Relaxed structures from a DFT study of Mo(CO)2 adsorbed on Mo/Si-terminated tetragonal MoSi2(110)

They can include metastable forms and reference structures, such as a clean host or a free molecule. Learned potentials proposed many of the starting structures, and made any amorphous part.

A slab (C2Mo29O2Si56), relaxed in rev-vdW-DF2 with the first 42 atoms held:
89
Lattice="12.0174 0 0 -6.0044 10.4182 0 0 0 22.5" pbc="T T F"
Si 10.746 0.245 6
Mo 8.155 0.744 6
Si 5.564 1.243 6
Si 3.021 1.733 6
Mo 0.43 2.232 6
Si 9.857 2.732 6
Si 7.314 3.222 6
Mo 4.723 3.721 6
Si 2.132 4.22 6
Si -0.411 4.71 6
Mo -3.002 5.209 6
Si 6.424 5.708 6
Si 3.881 6.198 6
Mo 1.29 6.697 6
Si -1.301 7.197 6
Si -3.844 7.686 6
Mo 5.583 8.186 6
Si 2.992 8.685 6
Si 0.449 9.175 6
Mo -2.142 9.674 6
Si -4.733 10.173 6
Mo 0 0 8.274
Si 9.426 0.499 8.274
Si 6.884 0.989 8.274
Mo 4.293 1.488 8.274
Si 1.702 1.988 8.274
Si -0.841 2.477 8.274
Mo 8.585 2.977 8.274
Si 5.994 3.476 8.274
Si 3.451 3.966 8.274
Mo 0.86 4.465 8.274
Si -1.731 4.964 8.274
Si 7.744 5.454 8.274
Mo 5.153 5.953 8.274
Si 2.562 6.452 8.274
Si 0.019 6.942 8.274
Mo -2.572 7.441 8.274
Si 6.854 7.941 8.274
Si 4.312 8.431 8.274
Mo 1.721 8.93 8.274
Si -0.871 9.429 8.274
Si -3.413 9.919 8.274
Mo 8.153 0.756 10.528
Mo 4.723 3.721 10.514
Mo 1.292 6.685 10.528
Mo 5.585 8.174 10.498
Mo -2.144 9.685 10.498
Si 10.743 0.231 10.564
Si 5.567 1.242 10.567
Si 3.018 1.738 10.567
Mo 0.434 2.25 10.556
Si 9.867 2.729 10.594
Si 7.303 3.223 10.557
Si 2.143 4.218 10.557
Si -0.422 4.712 10.593
Mo 9.011 5.192 10.556
Si 6.428 5.704 10.567
Si 3.878 6.2 10.567
Si -1.298 7.21 10.564
Si -3.848 7.691 10.557
Si 2.996 8.68 10.553
Si 0.445 9.179 10.554
Si -4.729 10.168 10.557
Mo 4.292 1.491 12.707
Mo 5.153 5.95 12.707
Mo -2.58 7.483 12.705
Mo 1.72 8.93 12.693
Mo 6.021 10.376 12.705
Si 9.391 0.421 12.827
Si 6.883 0.966 12.84
Si 1.73 1.961 12.846
Si 5.967 3.462 12.823
Si 3.479 3.98 12.823
Si 7.716 5.48 12.845
Si 2.562 6.475 12.841
Si 0.054 7.019 12.828
Si 6.83 7.927 12.809
Si 4.336 8.41 12.807
Si -0.895 9.449 12.807
Si -3.389 9.933 12.809
Si -0.827 2.296 12.868
Mo 8.568 2.922 12.853
Mo 0.877 4.519 12.852
Si -1.744 5.146 12.866
Mo -1.287 3.722 14.678
C 8.738 2.878 14.834
C 0.708 4.556 14.834
O 9.023 2.913 16.018
O 0.424 4.517 16.018

A slab (C2Mo29O2Si56), relaxed in rev-vdW-DF2 with the first 42 atoms held:
89
Lattice="12.0174 0 0 -6.0044 10.4182 0 0 0 22.5" pbc="T T F"
Si 10.746 0.245 6
Mo 8.155 0.744 6
Si 5.564 1.243 6
Si 3.021 1.733 6
Mo 0.43 2.232 6
Si 9.857 2.732 6
Si 7.314 3.222 6
Mo 4.723 3.721 6
Si 2.132 4.22 6
Si -0.411 4.71 6
Mo -3.002 5.209 6
Si 6.424 5.708 6
Si 3.881 6.198 6
Mo 1.29 6.697 6
Si -1.301 7.197 6
Si -3.844 7.686 6
Mo 5.583 8.186 6
Si 2.992 8.685 6
Si 0.449 9.175 6
Mo -2.142 9.674 6
Si -4.733 10.173 6
Mo 0 0 8.274
Si 9.426 0.499 8.274
Si 6.884 0.989 8.274
Mo 4.293 1.488 8.274
Si 1.702 1.988 8.274
Si -0.841 2.477 8.274
Mo 8.585 2.977 8.274
Si 5.994 3.476 8.274
Si 3.451 3.966 8.274
Mo 0.86 4.465 8.274
Si -1.731 4.964 8.274
Si 7.744 5.454 8.274
Mo 5.153 5.953 8.274
Si 2.562 6.452 8.274
Si 0.019 6.942 8.274
Mo -2.572 7.441 8.274
Si 6.854 7.941 8.274
Si 4.312 8.431 8.274
Mo 1.721 8.93 8.274
Si -0.871 9.429 8.274
Si -3.413 9.919 8.274
Mo 8.157 0.732 10.496
Mo 0.432 2.246 10.503
Mo 4.721 3.719 10.512
Si 3.881 6.189 10.55
Mo 1.297 6.697 10.527
Mo 5.571 8.178 10.536
Mo -2.142 9.655 10.539
Si 10.742 0.255 10.553
Si 5.569 1.231 10.552
Si 3.023 1.738 10.561
Si 9.861 2.727 10.56
Si 7.313 3.209 10.557
Si 2.141 4.217 10.572
Si -0.412 4.714 10.572
Mo -2.998 5.223 10.561
Si 6.427 5.703 10.613
Si -1.287 7.194 10.562
Si -3.854 7.679 10.567
Si 2.995 8.683 10.561
Si 0.449 9.173 10.575
Si -4.728 10.196 10.566
Mo -0.015 0.063 12.705
Mo 4.306 1.489 12.698
Mo 8.589 2.92 12.705
Mo 0.873 4.473 12.714
Mo 1.733 8.919 12.715
Si 9.409 0.481 12.806
Si 6.912 0.959 12.803
Si 1.686 2.013 12.814
Si -0.815 2.513 12.814
Si 5.963 3.414 12.805
Si 3.498 3.966 12.849
Mo 5.209 5.955 12.814
Si 2.575 6.433 12.825
Si 0.057 6.942 12.841
Mo -2.595 7.477 12.835
Si 6.882 8.174 12.765
Si 4.308 8.47 12.838
Si -1.71 4.961 12.859
Si 7.802 5.246 12.944
Si -0.876 9.438 12.852
Si -3.358 9.991 12.864
Mo 6.872 6.685 14.595
C -2.823 7.395 14.814
C 5.164 6.123 15.509
O -3.052 7.325 15.983
O 4.204 5.824 16.106
